Relaxed structures: Hf3Pt2NiAl3

One point defect at a time was put into Hf3Pt2NiAl3: Pt-on-Hf antisite; Pt vacancy; Ni-on-Pt antisite. The perfect cell has 27 atoms. Its lattice was held, and the atoms relaxed.

Hf3Pt2NiAl3 (P31m), relaxed in r2SCAN:
{"group": "P31m", "cell": {"a": 7.049, "c": 3.504}, "sites": [["Al", "3c", 0, 0.2443, 0.5001], ["Hf", "3c", 0, 0.6024, 0.0001], ["Ni", "1a", 0, 0, 0], ["Pt", "2b", "1/3", "2/3", 0.4998]]}

Hf3Pt2NiAl3 (started in P31m), relaxed in PBEsol:
{"group": "P-62m", "cell": {"a": 7.033, "c": 3.474}, "sites": [["Al", "3f", 0, 0.2463, 0], ["Hf", "3g", 0, 0.6037, 0.5], ["Ni", "1b", 0, 0, 0.5], ["Pt", "2c", "1/3", "2/3", 0]]}

A neutral Pt-on-Hf antisite in Hf3Pt2NiAl3 (P31m), 27-atom cell, relaxed in r2SCAN:
27
Lattice="-3.5244 6.1044 3.5039 -3.5244 -6.1044 3.5039 7.0488 0 3.5039" pbc="T T T"
Al -0.874 1.514 1.573
Al -0.788 -1.477 1.662
Al 1.673 -0.057 1.662
Hf -2.119 3.67 3.351
Hf -1.985 -3.653 3.486
Hf 1.427 -2.471 3.471
Hf -2.645 -0.097 3.533
Ni 0.06 -0.103 3.529
Hf 4.156 -0.108 3.486
Hf 1.407 2.242 3.533
Pt -3.5 2.045 5.057
Pt -0.021 4.054 5.057
Al -0.845 1.464 5.229
Pt -0.029 -4.113 5.338
Pt 3.577 -2.032 5.338
Pt -3.371 -2.088 5.35
Pt 3.494 1.875 5.35
Al -0.758 -1.495 5.495
Al 1.673 -0.091 5.495
Al 2.518 -4.362 5.553
Hf -2.85 0.138 7.003
Hf 1.305 2.538 7.003
Pt 1.224 -2.12 7.093
Ni -0.174 0.301 7.233
Al -0.854 -1.59 8.603
Al 1.804 -0.056 8.603
Ni 0.02 -0.034 10.317

A neutral Pt-on-Hf antisite in Hf3Pt2NiAl3 (P31m), 27-atom cell, relaxed in PBEsol:
27
Lattice="-3.5164 6.0907 3.4735 -3.5164 -6.0907 3.4735 7.0329 0 3.4735" pbc="T T T"
Al -0.885 1.532 1.557
Al -0.793 -1.499 1.661
Al 1.695 -0.063 1.661
Hf -2.126 3.682 3.308
Hf -1.969 -3.667 3.465
Hf 1.428 -2.473 3.455
Hf -2.633 -0.091 3.499
Ni 0.059 -0.103 3.502
Hf 4.16 -0.129 3.465
Hf 1.395 2.234 3.499
Pt -3.496 2.043 4.992
Pt -0.021 4.049 4.992
Al -0.862 1.493 5.163
Pt -0.016 -4.099 5.325
Pt -3.372 -2.073 5.292
Pt 3.558 -2.036 5.325
Pt 3.482 1.884 5.292
Al -0.766 -1.508 5.443
Al 1.689 -0.091 5.443
Al 2.528 -4.378 5.495
Hf -2.839 0.158 6.938
Hf 1.283 2.537 6.938
Pt 1.231 -2.132 7.06
Ni -0.168 0.292 7.128
Al -0.869 -1.577 8.526
Al 1.8 -0.036 8.526
Ni 0.024 -0.041 10.255

A neutral Pt vacancy in Hf3Pt2NiAl3 (P31m), 27-atom cell, relaxed in r2SCAN:
{"group": "R3", "cell": {"a": 12.209, "c": 10.512}, "sites": [["Al", "9b", 0.1613, 0.4116, 0.1673], ["Al", "9b", 0.1622, 0.4149, 0.8378], ["Al", "9b", 0.1633, 0.4146, 0.4954], ["Hf", "9b", 0.0651, 0.8708, 0.3339], ["Hf", "9b", 0.0659, 0.8723, 0.0002], ["Hf", "9b", 0.0704, 0.8645, 0.6658], ["Ni", "9b", 0.0046, 0.3346, 0.6667], ["Pt", "3a", 0, 0, 0.5067], ["Pt", "3a", 0, 0, 0.8253], ["Pt", "9b", 0.0004, 0.6708, 0.1666]]}

A neutral Pt vacancy in Hf3Pt2NiAl3 (P31m), 27-atom cell, relaxed in PBEsol:
{"group": "R3", "cell": {"a": 12.181, "c": 10.421}, "sites": [["Al", "9b", 0.1626, 0.4121, 0.501], ["Al", "9b", 0.1637, 0.4157, 0.1713], ["Al", "9b", 0.1647, 0.4152, 0.8282], ["Hf", "9b", 0.0655, 0.8717, 0.6671], ["Hf", "9b", 0.0662, 0.8733, 0.3339], ["Hf", "9b", 0.0715, 0.8646, 0.999], ["Ni", "9b", 0.0048, 0.3351, 0], ["Pt", "3a", 0, 0, 0.1574], ["Pt", "3a", 0, 0, 0.8412], ["Pt", "9b", 0.0003, 0.6707, 0.5]]}

A neutral Ni-on-Pt antisite in Hf3Pt2NiAl3 (P31m), 27-atom cell, relaxed in r2SCAN:
{"group": "R3", "cell": {"a": 12.209, "c": 10.512}, "sites": [["Al", "9b", 0.1619, 0.4124, 0.1683], ["Al", "9b", 0.1631, 0.4144, 0.4959], ["Al", "9b", 0.1656, 0.4185, 0.8356], ["Hf", "9b", 0.0649, 0.8704, 0.3327], ["Hf", "9b", 0.0652, 0.8714, 0.0014], ["Hf", "9b", 0.0705, 0.8651, 0.666], ["Ni", "3a", 0, 0, 0.1684], ["Ni", "9b", 0.0002, 0.3303, 0.9999], ["Pt", "3a", 0, 0, 0.5064], ["Pt", "3a", 0, 0, 0.8255], ["Pt", "9b", 0.0018, 0.6672, 0.8334]]}

A neutral Ni-on-Pt antisite in Hf3Pt2NiAl3 (P31m), 27-atom cell, relaxed in PBEsol:
{"group": "R3", "cell": {"a": 12.181, "c": 10.421}, "sites": [["Al", "9b", 0.1632, 0.4129, 0.5019], ["Al", "9b", 0.1644, 0.4151, 0.8288], ["Al", "9b", 0.1668, 0.4191, 0.1691], ["Hf", "9b", 0.0656, 0.871, 0.6663], ["Hf", "9b", 0.0658, 0.872, 0.3345], ["Hf", "9b", 0.0717, 0.8652, 0.9993], ["Ni", "3a", 0, 0, 0.5017], ["Ni", "9b", 0.0003, 0.3301, 0.3332], ["Pt", "3a", 0, 0, 0.1577], ["Pt", "3a", 0, 0, 0.841], ["Pt", "9b", 0.0019, 0.6672, 0.1667]]}
